Relaxed surfaces of ZnInAsTe (I212121)

Miller indices refer to the conventional cell with roughly a = 6.1 Å, b = 6.1 Å, c = 12.2 Å. A slab's termination, or an adsorbate's site, needn't be the most stable one. Unless it was free, the lattice is the bulk crystal's, which may come from another functional.

A (102) slab (10 As, 10 In, 10 Te and 10 Zn atoms), relaxed in r2SCAN+rVV10:
40
Lattice="6.0647 0 0 0 17.2281 0 0 0 23.2556" pbc="T T F"
As 6.003 14.159 7.038
Te 0.065 1.269 7.096
As 5.909 5.284 7.093
Te 5.974 9.89 7.147
Zn 1.02 16.175 7.744
In 1.042 7.396 7.778
Zn 1.287 3.523 7.855
In 1.369 12.2 7.917
Zn 4.719 5.363 9.225
In 4.648 14.016 9.285
As 3.149 3.503 9.371
Te 3.286 7.684 9.44
Te 3.023 16.339 9.441
In 4.722 1.423 9.522
Zn 4.729 9.962 9.53
As 3.205 11.871 9.676
In 1.648 3.275 11.482
As 0.093 9.97 11.53
Te 6.015 5.571 11.628
Zn 1.621 11.878 11.551
Te 0.227 14.185 11.628
As 0.093 1.172 11.725
Zn 1.621 16.492 11.705
In 1.648 7.867 11.773
As 3.205 16.499 13.58
Zn 4.729 1.18 13.726
In 4.722 9.719 13.734
Te 3.286 3.458 13.815
Te 3.023 12.031 13.815
As 3.149 7.639 13.884
Zn 4.719 5.779 14.031
In 4.648 14.355 13.971
In 1.369 16.17 15.339
Zn 1.287 7.619 15.4
In 1.042 3.747 15.478
Zn 1.02 12.195 15.512
Te 5.974 1.252 16.109
As 5.909 5.858 16.163
Te 0.065 9.873 16.16
As 6.003 14.211 16.218

A (012) slab (10 As, 10 In, 10 Te and 10 Zn atoms), relaxed in r2SCAN+rVV10:
40
Lattice="6.0427 0 0 0 17.2589 0 0 0 23.272" pbc="T T F"
As 4.542 17.251 7.021
Te 4.555 4.065 7.094
As 4.329 8.69 7.087
Te 4.47 12.924 7.161
In 5.557 6.561 7.772
Zn 5.56 15.236 7.755
Zn 5.853 1.787 7.877
In 5.866 10.619 7.889
In 3.15 0.065 9.2
Zn 3.167 8.735 9.274
Te 1.616 14.912 9.332
Te 1.674 6.482 9.54
As 1.807 10.738 9.526
Zn 3.224 12.75 9.511
As 1.483 2.044 9.559
In 3.165 4.019 9.583
In 0.126 10.842 11.544
Zn 0.102 2.161 11.552
As 4.798 4.21 11.636
Te 4.605 8.452 11.554
As 4.47 12.839 11.636
Zn 0.102 6.258 11.72
In 0.126 14.836 11.728
Te 4.605 17.226 11.718
Te 1.674 1.937 13.732
In 3.165 4.4 13.689
As 1.483 6.375 13.713
As 1.807 14.94 13.746
Zn 3.224 12.928 13.761
Te 1.616 10.767 13.94
Zn 3.167 16.944 13.998
In 3.15 8.354 14.072
Zn 5.853 6.632 15.395
In 5.866 15.059 15.383
In 5.557 1.858 15.5
Zn 5.56 10.442 15.517
Te 4.47 12.754 16.111
Te 4.555 4.354 16.178
As 4.329 16.988 16.185
As 4.542 8.427 16.251

A (110) slab (6 As, 6 In, 6 Te and 6 Zn atoms), relaxed in r2SCAN+rVV10 with the first 8 atoms held:
24
Lattice="7.4841 0 0 -2.5874 7.0226 0 0 0 25.2469" pbc="T T F"
Te 1.883 2.7 11.451
Zn 4.464 3.397 11.543
In -0.546 6.89 11.543
Te 4.225 6.059 11.636
As 5.503 2.525 13.571
Zn 5.451 0.089 13.683
In 0.389 3.619 13.683
As 0.596 6.221 13.796
Te 1.679 2.653 7.027
Te 4.246 6.272 6.978
Zn 1.644 0.19 7.845
In 4.115 3.635 7.869
Zn 0.536 3.571 9.297
As 0.5 6.022 9.282
In 5.455 0.089 9.377
As 5.745 2.682 9.56
Te 4.335 6.211 15.708
Te 1.761 2.524 15.891
In 4.475 3.389 15.864
Zn -0.526 6.835 15.932
Zn 0.088 3.84 17.535
In 5.042 0.29 17.614
As 0.237 6.153 18.121
As 5.49 2.781 18.174

A (103) slab (16 As, 16 In, 16 Te and 16 Zn atoms), relaxed in r2SCAN+rVV10 with the first 22 atoms held:
64
Lattice="11.3596 0 0 3.2378 11.6892 0 0 0 27.8944" pbc="T T F"
Zn 3.603 3.722 11.677
Zn 5.222 9.566 11.677
Te 6.107 4.465 12.253
Te 7.726 10.31 12.253
Zn 7.872 2.539 12.829
Zn 9.49 8.384 12.829
As 10.085 3.5 13.189
As 11.703 9.344 13.189
In 11.725 1.472 13.345
In 13.344 7.317 13.345
Te 2.957 2.464 13.947
Te 4.576 8.308 13.947
In 4.668 0.28 14.549
In 6.287 6.125 14.549
As 7.119 1.175 14.705
As 8.737 7.019 14.705
Zn 10.141 5.057 15.066
Zn 11.76 10.902 15.066
Te 12.645 5.801 15.642
Te 14.264 11.645 15.642
Zn 3.05 3.875 16.217
Zn 4.669 9.72 16.217
Te 4.416 11.499 6.927
As 7.058 4.561 7.764
As 8.65 10.355 7.769
In 6.131 9.779 8.083
In 5.037 3.313 8.536
Te 11.06 3.311 8.618
Te 12.636 9.163 8.63
Zn 8.526 2.984 8.869
Zn 10.074 8.814 8.89
Zn 0.997 1.04 9.17
Zn 2.781 7.4 9.766
As 5.126 8.032 9.765
In 5.174 0.101 9.928
As 3.345 2.053 9.876
In 6.8 6.058 9.968
Te 7.793 1.105 10.563
Te 9.42 6.925 10.584
In 11.126 4.649 11.073
In 12.784 10.545 11.097
As 2.177 5.664 11.316
As 3.834 11.552 11.3
As 5.277 4.804 16.577
As 6.874 10.714 16.596
In 6.817 2.687 16.832
In 8.428 8.616 16.784
Te 9.474 3.749 17.301
Te 11.063 9.655 17.34
In 12.847 7.535 17.923
In 11.22 1.567 17.969
As 2.425 2.315 18.027
Zn 5.634 6.605 18.123
As 3.947 8.352 18.126
Zn 3.924 0.235 18.727
Zn 9.798 5.735 18.961
Zn 11.481 11.618 19.065
Te 6.196 1.503 19.277
In 1.6 4.268 19.35
Te 7.828 7.366 19.268
In 4.006 10.36 19.812
As 10.288 0.48 20.144
As 11.838 6.368 20.109
Te 6.372 10.929 20.958
